Relaxed surfaces of Rh2SbBi (P21/m)

Miller indices refer to the conventional cell with roughly a = 5.6 Å, b = 4.0 Å, c = 7.0 Å, beta = 90.3°. A slab's termination, or an adsorbate's site, needn't be the most stable one. Unless it was free, the lattice is the bulk crystal's, which may come from another functional.

A (001) slab with S added as an adsorbate (Bi8Rh16SSb8), relaxed in RPBE with the first 24 atoms held:
33
Lattice="4.1148 5.7452 0 -4.1148 5.7452 0 0 0 27.4749" pbc="T T F"
Bi -1.029 1.743 6.155
Bi -1.029 7.489 6.155
Rh -3.086 5.856 7.352
Rh 1.029 5.856 7.352
Rh 1.029 2.925 7.686
Rh 1.029 8.67 7.686
Sb -1.029 4.524 8.269
Sb 3.086 4.524 8.269
Sb -3.086 7.016 9.666
Sb 1.029 7.016 9.666
Rh -1.029 2.879 10.399
Rh -1.029 8.624 10.399
Rh -1.029 5.748 10.792
Rh 3.086 5.748 10.792
Bi 1.029 4.145 11.882
Bi 1.029 9.89 11.882
Bi -1.029 1.601 13.093
Bi -1.029 7.346 13.093
Rh -3.086 5.742 14.183
Rh 1.029 5.742 14.183
Rh 1.029 2.867 14.576
Rh 1.029 8.612 14.576
Sb -1.029 4.475 15.309
Sb 3.086 4.475 15.309
Sb -3.029 6.894 16.637
Sb 0.974 6.897 16.635
Rh -1.024 2.711 17.225
Rh -1.027 8.571 17.313
Rh -1.026 5.56 17.677
Rh 3.084 5.692 17.756
Bi 1.068 3.938 18.908
Bi 0.998 9.676 18.907
S -1.036 1.636 19.369

A (001) slab with S added as an adsorbate (Bi8Rh16SSb8), relaxed in RPBE with the first 24 atoms held:
33
Lattice="4.1148 5.7452 0 -4.1148 5.7452 0 0 0 27.4749" pbc="T T F"
Bi -1.029 1.743 6.155
Bi -1.029 7.489 6.155
Rh -3.086 5.856 7.352
Rh 1.029 5.856 7.352
Rh 1.029 2.925 7.686
Rh 1.029 8.67 7.686
Sb -1.029 4.524 8.269
Sb 3.086 4.524 8.269
Sb -3.086 7.016 9.666
Sb 1.029 7.016 9.666
Rh -1.029 2.879 10.399
Rh -1.029 8.624 10.399
Rh -1.029 5.748 10.792
Rh 3.086 5.748 10.792
Bi 1.029 4.145 11.882
Bi 1.029 9.89 11.882
Bi -1.029 1.601 13.093
Bi -1.029 7.346 13.093
Rh -3.086 5.742 14.183
Rh 1.029 5.742 14.183
Rh 1.029 2.867 14.576
Rh 1.029 8.612 14.576
Sb -1.029 4.475 15.309
Sb 3.086 4.475 15.309
Sb 1.029 6.793 16.645
Sb -3.086 7.074 16.65
Rh -1.077 2.807 17.339
Rh -0.981 8.552 17.339
Rh -1.15 5.605 17.713
Rh 3.207 5.605 17.713
Bi 1.029 4.005 18.805
S -3.086 5.426 19.179
Bi 1.029 8.616 19.294

A (001) slab with CO added as an adsorbate (Bi8CORh16Sb8), relaxed in RPBE with the first 24 atoms held:
34
Lattice="4.1148 5.7452 0 -4.1148 5.7452 0 0 0 27.4749" pbc="T T F"
Bi -1.029 1.743 6.155
Bi -1.029 7.489 6.155
Rh -3.086 5.856 7.352
Rh 1.029 5.856 7.352
Rh 1.029 2.925 7.686
Rh 1.029 8.67 7.686
Sb -1.029 4.524 8.269
Sb 3.086 4.524 8.269
Sb -3.086 7.016 9.666
Sb 1.029 7.016 9.666
Rh -1.029 2.879 10.399
Rh -1.029 8.624 10.399
Rh -1.029 5.748 10.792
Rh 3.086 5.748 10.792
Bi 1.029 4.145 11.882
Bi 1.029 9.89 11.882
Bi -1.029 1.601 13.093
Bi -1.029 7.346 13.093
Rh -3.086 5.742 14.183
Rh 1.029 5.742 14.183
Rh 1.029 2.867 14.576
Rh 1.029 8.612 14.576
Sb -1.029 4.475 15.309
Sb 3.086 4.475 15.309
Sb -3.088 6.896 16.669
Sb 1.031 6.897 16.669
Rh -1.029 2.771 17.212
Rh -1.029 8.525 17.245
Rh -1.028 5.59 17.639
Rh 3.085 5.622 17.908
Bi 1.021 3.842 18.854
Bi 1.036 9.589 18.853
C 3.081 6.278 19.68
O 3.077 6.684 20.772

A (001) slab with CO added as an adsorbate (Bi8CORh16Sb8), relaxed in RPBE with the first 24 atoms held:
34
Lattice="4.1148 5.7452 0 -4.1148 5.7452 0 0 0 27.4749" pbc="T T F"
Bi -1.029 1.743 6.155
Bi -1.029 7.489 6.155
Rh -3.086 5.856 7.352
Rh 1.029 5.856 7.352
Rh 1.029 2.925 7.686
Rh 1.029 8.67 7.686
Sb -1.029 4.524 8.269
Sb 3.086 4.524 8.269
Sb -3.086 7.016 9.666
Sb 1.029 7.016 9.666
Rh -1.029 2.879 10.399
Rh -1.029 8.624 10.399
Rh -1.029 5.748 10.792
Rh 3.086 5.748 10.792
Bi 1.029 4.145 11.882
Bi 1.029 9.89 11.882
Bi -1.029 1.601 13.093
Bi -1.029 7.346 13.093
Rh -3.086 5.742 14.183
Rh 1.029 5.742 14.183
Rh 1.029 2.867 14.576
Rh 1.029 8.612 14.576
Sb -1.029 4.475 15.309
Sb 3.086 4.475 15.309
Sb -3.122 6.974 16.658
Sb 1.104 6.976 16.659
Rh -1.007 2.906 17.345
Rh 3.106 5.592 17.647
Rh -1.01 8.473 17.619
Rh -1.009 5.743 17.792
Bi 0.979 4.102 18.942
Bi 1.117 9.847 18.941
C -1.012 7.215 19.197
O -1.014 7.253 20.384
